Relaxed structures: Fm-3m PbSe(110) on R-3c PrAlO3(11-20)

3 cells of PbSe(110) on 2 of PrAlO3(11-20), with [1-1-2] along [2-201]; the film is strained by +0.2% and −0.7% in the plane and +0.1% along its normal. The learned potential PET-MAD placed the film on the substrate, for up to three pairs of terminations. DFT then relaxed up to 6 Å on each side of the interface, with the rest of the substrate held and the rest of the film rigid, and the same atoms of each slab alone.

The interface (28 Al, 84 O, 33 Pb, 28 Pr and 33 Se atoms), relaxed in r2SCAN+rVV10:
206
Lattice="-0.0646 7.5213 0 -10.6049 0 0 0 0 56" pbc="T T F"
O -6.969 0.028 7.127
O -1.667 0.028 7.127
O -8.977 3.734 7.123
O -3.674 3.734 7.123
O -10.651 5.643 8.005
Pr -8.004 5.645 8.046
O -5.349 5.643 8.005
Pr -2.701 5.645 8.046
Pr -7.972 1.882 8.106
Pr -2.67 1.882 8.106
O -5.319 1.878 8.182
O -0.017 1.878 8.182
Al -10.43 3.784 8.228
Al -5.127 3.784 8.228
Al -5.577 7.5 8.228
Al -0.275 7.5 8.228
O -6.758 3.823 9.25
O -1.456 3.823 9.25
O -9.25 7.459 9.259
O -3.948 7.459 9.259
O -9.449 3.829 9.736
O -4.146 3.829 9.736
O -6.559 7.449 9.736
O -1.256 7.449 9.736
O -7.968 1.88 10.696
O -2.666 1.88 10.696
Al -7.96 0.009 10.839
Al -2.658 0.009 10.839
Pr -5.319 1.881 10.826
Pr -0.016 1.881 10.826
Al -7.98 3.751 10.838
Al -2.678 3.751 10.838
Pr -5.35 5.643 10.855
Pr -0.048 5.643 10.855
O -8.003 5.64 10.968
O -2.701 5.64 10.968
O -9.398 0.114 12.056
O -4.096 0.114 12.056
O -6.542 3.647 12.054
O -1.239 3.647 12.054
O -6.757 0.118 12.331
O -1.455 0.118 12.331
O -9.183 3.641 12.331
O -3.881 3.641 12.331
O -5.351 5.641 13.305
O -0.048 5.641 13.305
Al -5.302 0 13.525
Al 0 0 13.525
Pr -7.97 1.88 13.525
Pr -2.667 1.88 13.525
Al -5.335 3.761 13.525
Al -0.032 3.761 13.525
Pr -8.002 5.641 13.525
Pr -2.7 5.641 13.525
O -5.319 1.88 13.746
O -0.016 1.88 13.746
O -6.771 3.916 14.749
O -1.469 3.916 14.749
O -9.233 7.366 14.749
O -3.931 7.366 14.749
O -9.422 3.916 14.969
O -4.12 3.916 14.969
O -6.582 7.366 14.969
O -1.279 7.366 14.969
O -7.97 1.88 15.972
O -2.667 1.88 15.972
Al -7.954 0 16.193
Al -2.651 0 16.193
Pr -5.319 1.88 16.193
Pr -0.016 1.88 16.193
Al -7.986 3.761 16.193
Al -2.683 3.761 16.193
Pr -5.351 5.641 16.193
Pr -0.048 5.641 16.193
O -8.002 5.641 16.413
O -2.7 5.641 16.413
O -9.39 0.155 17.416
O -4.088 0.155 17.416
O -6.55 3.605 17.416
O -1.247 3.605 17.416
O -6.739 0.155 17.637
O -1.436 0.155 17.637
O -9.201 3.605 17.637
O -3.898 3.605 17.637
O -5.351 5.641 18.64
O -0.048 5.641 18.64
Al -5.302 0 18.86
Al 0 0 18.86
Pr -7.97 1.88 18.86
Pr -2.667 1.88 18.86
Al -5.335 3.761 18.86
Al -0.032 3.761 18.86
Pr -8.002 5.641 18.86
Pr -2.7 5.641 18.86
O -5.319 1.88 19.08
O -0.016 1.88 19.08
O -6.822 3.891 20.03
O -1.507 3.885 20.04
O -9.191 7.391 20.049
O -3.871 7.399 20.006
O -4.147 3.878 20.342
O -1.241 7.411 20.349
O -9.463 3.882 20.376
O -6.547 7.399 20.372
O -7.969 1.882 21.374
O -2.663 1.886 21.422
Pr -10.595 1.875 21.532
Pr -5.356 1.898 21.51
Al -7.992 3.764 21.541
Al -2.668 3.791 21.532
Pr -5.328 5.642 21.533
Al -2.719 7.499 21.511
Pr -0.069 5.644 21.568
Al -8.021 7.519 21.567
O -8.02 5.64 21.727
O -2.682 5.646 21.677
O -4.18 0.082 22.547
O -6.505 3.73 22.602
O -1.168 3.667 22.65
O -9.437 0.066 22.654
O -1.454 0.035 23.101
O -3.866 3.769 23.083
O -6.809 0.094 23.202
O -9.153 3.638 23.212
Al -5.13 0.056 24.099
Pr -2.71 1.876 24.102
Al -5.478 3.78 24.067
O -0.089 5.625 24.144
O -5.319 5.681 24.094
Al -10.489 7.506 24.139
O -5.295 1.937 24.177
Al -0.208 3.71 24.226
Pr -7.989 5.587 24.195
Pr -2.692 5.666 24.305
O -0.042 1.811 24.373
Pr -7.917 1.919 24.553
O -3.667 0.066 25.124
O -1.73 3.653 25.273
O -6.809 3.881 25.26
O -9.103 7.431 25.356
Se -9.533 3.693 26.972
Pb -0.823 1.714 27.069
Se -6.223 1.119 27.208
Pb -4.403 3.881 27.325
Se -2.577 6.145 27.422
Pb -8.145 6.528 27.454
Pb -7.866 2.529 29.194
Se -2.653 2.545 29.24
Pb -4.383 7.519 29.206
Se -9.833 0.149 29.289
Se -6.086 4.955 29.317
Pb -0.842 5.051 29.298
Pb -4.38 3.809 31.547
Se -2.595 6.244 31.525
Se -6.144 1.241 31.554
Pb -0.822 1.351 31.602
Se -9.642 3.732 31.612
Pb -7.937 6.338 31.602
Se -9.637 0.02 33.682
Pb -4.334 0.02 33.682
Pb -7.891 2.527 33.682
Se -2.588 2.527 33.682
Se -6.145 5.035 33.682
Pb -0.842 5.035 33.682
Se -6.112 1.274 35.857
Pb -0.81 1.274 35.857
Se -9.669 3.781 35.857
Pb -4.366 3.781 35.857
Pb -7.923 6.288 35.857
Se -2.62 6.288 35.857
Se -9.637 0.02 38.032
Pb -4.334 0.02 38.032
Pb -7.891 2.527 38.032
Se -2.588 2.527 38.032
Se -6.145 5.035 38.032
Pb -0.842 5.035 38.032
Se -6.112 1.274 40.207
Pb -0.81 1.274 40.207
Se -9.669 3.781 40.207
Pb -4.366 3.781 40.207
Pb -7.923 6.288 40.207
Se -2.62 6.288 40.207
Se -9.637 0.02 42.382
Pb -4.334 0.02 42.382
Pb -7.891 2.527 42.382
Se -2.588 2.527 42.382
Se -6.145 5.035 42.382
Pb -0.842 5.035 42.382
Se -6.117 1.267 44.459
Pb -0.819 1.264 44.467
Se -9.674 3.774 44.459
Pb -4.376 3.771 44.467
Pb -7.932 6.278 44.467
Se -2.625 6.281 44.459
Se -9.65 0.005 46.845
Se -2.602 2.512 46.845
Se -6.158 5.019 46.845
Pb -4.339 0.02 46.868
Pb -7.896 2.527 46.868
Pb -0.847 5.034 46.868
Se -6.169 1.195 48.81
Pb -0.72 1.414 48.778
Se -9.725 3.702 48.81
Pb -4.276 3.921 48.778
Se -2.677 6.209 48.81
Pb -7.833 6.429 48.778

The strained slab of Fm-3m PbSe(110) alone (33 Pb and 33 Se atoms), relaxed in r2SCAN+rVV10:
66
Lattice="-0.0646 7.5213 0 -10.6049 0 0 0 0 34.56" pbc="T T F"
Pb -0.881 1.159 6.534
Se -6.043 1.379 6.502
Pb -4.441 3.667 6.535
Se -9.6 3.89 6.502
Pb -7.996 6.173 6.536
Se -2.554 6.397 6.501
Pb -4.315 0.054 8.448
Pb -7.868 2.561 8.447
Pb -0.824 5.069 8.447
Se -9.6 0.059 8.466
Se -2.553 2.565 8.465
Se -6.109 5.074 8.465
Pb -0.807 1.275 10.843
Se -6.054 1.356 10.849
Pb -4.362 3.784 10.843
Se -9.612 3.861 10.846
Pb -7.919 6.29 10.843
Se -2.563 6.371 10.849
Se -9.602 0.065 12.931
Pb -4.3 0.065 12.931
Pb -7.856 2.572 12.931
Se -2.554 2.572 12.931
Se -6.11 5.079 12.931
Pb -0.808 5.079 12.931
Se -6.078 1.319 15.106
Pb -0.775 1.319 15.106
Se -9.634 3.826 15.106
Pb -4.332 3.826 15.106
Pb -7.888 6.333 15.106
Se -2.586 6.333 15.106
Se -9.602 0.065 17.281
Pb -4.3 0.065 17.281
Pb -7.856 2.572 17.281
Se -2.554 2.572 17.281
Se -6.11 5.079 17.281
Pb -0.808 5.079 17.281
Se -6.078 1.319 19.456
Pb -0.775 1.319 19.456
Se -9.634 3.826 19.456
Pb -4.332 3.826 19.456
Pb -7.888 6.333 19.456
Se -2.586 6.333 19.456
Se -9.602 0.065 21.631
Pb -4.3 0.065 21.631
Pb -7.856 2.572 21.631
Se -2.554 2.572 21.631
Se -6.11 5.079 21.631
Pb -0.808 5.079 21.631
Se -6.082 1.311 23.708
Pb -0.785 1.309 23.716
Se -9.639 3.819 23.708
Pb -4.341 3.816 23.716
Pb -7.898 6.323 23.716
Se -2.591 6.326 23.708
Se -9.616 0.05 26.094
Pb -4.305 0.064 26.117
Pb -7.861 2.571 26.117
Se -2.567 2.557 26.094
Se -6.124 5.064 26.094
Pb -0.813 5.078 26.117
Pb -0.685 1.459 28.027
Pb -4.242 3.966 28.027
Pb -7.798 6.473 28.027
Se -6.134 1.24 28.059
Se -9.69 3.747 28.059
Se -2.642 6.254 28.059

The interface (28 Al, 84 O, 33 Pb, 28 Pr and 33 Se atoms), relaxed in r2SCAN+rVV10:
206
Lattice="-0.0646 7.5213 0 -10.6049 0 0 0 0 56" pbc="T T F"
O -8.955 0.034 7.05
O -3.652 0.034 7.05
O -9.007 3.756 7.105
O -3.704 3.756 7.105
O -5.524 5.655 7.872
O -0.222 5.655 7.872
Pr -8.051 5.664 8.019
Pr -2.749 5.664 8.019
Pr -8.024 1.894 8.055
O -5.431 1.873 8.085
Pr -2.722 1.894 8.055
O -0.128 1.873 8.085
Al -10.49 3.801 8.18
Al -5.188 3.801 8.18
Al -10.496 7.493 8.153
Al -5.194 7.493 8.153
O -6.738 3.827 9.273
O -1.436 3.827 9.273
O -6.696 7.465 9.372
O -1.393 7.465 9.372
O -9.392 7.388 9.567
O -4.09 7.388 9.567
O -9.441 3.869 9.654
O -4.139 3.869 9.654
O -7.99 1.882 10.627
O -2.688 1.882 10.627
Al -7.96 0.009 10.793
Al -2.658 0.009 10.793
Pr -5.331 1.866 10.777
Pr -0.029 1.866 10.777
Al -7.974 3.752 10.791
Al -2.672 3.752 10.791
Pr -5.392 5.663 10.813
Pr -0.09 5.663 10.813
O -7.948 5.639 10.948
O -2.645 5.639 10.948
O -6.554 3.616 12.031
O -1.251 3.616 12.031
O -9.311 0.133 12.123
O -4.009 0.133 12.123
O -6.659 0.131 12.169
O -1.357 0.131 12.169
O -9.197 3.643 12.268
O -3.894 3.643 12.268
O -5.351 5.641 13.259
O -0.048 5.641 13.259
Al -5.302 0 13.48
Al 0 0 13.48
Pr -7.97 1.88 13.48
Pr -2.667 1.88 13.48
Al -5.335 3.761 13.48
Al -0.032 3.761 13.48
Pr -8.002 5.641 13.48
Pr -2.7 5.641 13.48
O -5.319 1.88 13.7
O -0.016 1.88 13.7
O -6.771 3.916 14.703
O -1.469 3.916 14.703
O -9.233 7.366 14.703
O -3.931 7.366 14.703
O -9.422 3.916 14.924
O -4.12 3.916 14.924
O -6.582 7.366 14.924
O -1.279 7.366 14.924
O -7.97 1.88 15.927
O -2.667 1.88 15.927
Al -7.954 0 16.147
Al -2.651 0 16.147
Pr -5.319 1.88 16.147
Pr -0.016 1.88 16.147
Al -7.986 3.761 16.147
Al -2.683 3.761 16.147
Pr -5.351 5.641 16.147
Pr -0.048 5.641 16.147
O -8.002 5.641 16.367
O -2.7 5.641 16.367
O -9.39 0.155 17.37
O -4.088 0.155 17.37
O -6.55 3.605 17.37
O -1.247 3.605 17.37
O -6.739 0.155 17.591
O -1.436 0.155 17.591
O -9.201 3.605 17.591
O -3.898 3.605 17.591
O -5.351 5.641 18.594
O -0.048 5.641 18.594
Al -5.302 0 18.814
Al 0 0 18.814
Pr -7.97 1.88 18.814
Pr -2.667 1.88 18.814
Al -5.335 3.761 18.814
Al -0.032 3.761 18.814
Pr -8.002 5.641 18.814
Pr -2.7 5.641 18.814
O -5.319 1.88 19.035
O -0.016 1.88 19.035
O -9.219 7.387 20.024
O -3.914 7.379 20.022
O -6.703 3.926 20.125
O -1.407 3.925 20.109
O -9.362 3.918 20.185
O -4.05 3.926 20.183
O -1.28 7.335 20.265
O -6.566 7.356 20.285
O -7.917 1.88 21.244
O -2.579 1.874 21.305
Al -7.942 0.011 21.499
Pr -5.425 1.88 21.501
Pr -0.019 1.912 21.462
Al -7.996 3.756 21.508
Al -2.695 3.781 21.473
Pr -5.333 5.643 21.503
Pr -0.06 5.608 21.5
Al -2.716 7.497 21.48
O -8.027 5.65 21.699
O -2.75 5.642 21.743
O -9.393 0.14 22.644
O -4.13 0.198 22.642
O -4.027 3.544 22.727
O -9.35 3.58 22.722
O -6.687 3.671 22.922
O -1.346 3.67 22.87
O -6.745 0.135 23.037
O -1.415 0.089 22.962
Al -10.523 0.038 24.014
Pr -2.688 1.879 23.994
O -5.343 5.614 24.003
O -0.178 5.623 24.047
Al -10.442 3.736 24.124
Al -5.204 3.706 24.063
Pr -7.996 5.706 24.123
Al -5.156 0.042 24.223
Pr -2.732 5.606 24.312
O -5.484 1.909 24.401
O -0.183 1.899 24.399
Pr -7.985 1.817 24.589
O -3.509 0.03 25.144
O -8.957 3.908 25.223
O -9.292 7.402 25.247
O -3.88 3.749 25.307
Se -6.356 7.213 26.595
Pb -3.702 2.424 27.228
Se -1.668 4.516 27.259
Pb -10.46 7.201 27.3
Pb -7.269 4.524 27.4
Se -8.932 2.072 27.653
Pb -7.023 0.805 29.265
Se -8.869 5.826 29.336
Pb -3.456 5.889 29.277
Se -1.827 0.874 29.443
Se -5.364 3.434 29.384
Pb -0.111 3.357 29.455
Se -1.972 4.729 31.532
Se -8.835 2.094 31.643
Pb -3.589 2.062 31.579
Pb -0.132 7.22 31.61
Pb -7.103 4.636 31.699
Se -5.34 7.083 31.651
Pb -7.104 0.862 33.753
Se -1.801 0.862 33.753
Se -5.358 3.369 33.753
Pb -0.055 3.369 33.753
Se -8.914 5.876 33.753
Pb -3.612 5.876 33.753
Se -8.882 2.116 35.929
Pb -3.579 2.116 35.929
Pb -7.136 4.623 35.929
Se -1.833 4.623 35.929
Se -5.39 7.13 35.929
Pb -0.088 7.13 35.929
Pb -7.104 0.862 38.104
Se -1.801 0.862 38.104
Se -5.358 3.369 38.104
Pb -0.055 3.369 38.104
Se -8.914 5.876 38.104
Pb -3.612 5.876 38.104
Se -8.882 2.116 40.279
Pb -3.579 2.116 40.279
Pb -7.136 4.623 40.279
Se -1.833 4.623 40.279
Se -5.39 7.13 40.279
Pb -0.088 7.13 40.279
Pb -7.104 0.862 42.454
Se -1.801 0.862 42.454
Se -5.358 3.369 42.454
Pb -0.055 3.369 42.454
Se -8.914 5.876 42.454
Pb -3.612 5.876 42.454
Se -8.886 2.109 44.531
Pb -3.589 2.106 44.538
Pb -7.145 4.613 44.538
Se -1.838 4.616 44.531
Se -5.395 7.123 44.531
Pb -0.097 7.12 44.538
Se -1.815 0.847 46.916
Pb -7.109 0.861 46.94
Se -5.371 3.354 46.916
Pb -0.06 3.369 46.94
Se -8.928 5.861 46.916
Pb -3.617 5.876 46.94
Pb -3.489 2.256 48.85
Pb -7.046 4.763 48.85
Pb -10.602 7.27 48.85
Se -8.938 2.037 48.882
Se -1.89 4.544 48.882
Se -5.446 7.051 48.882
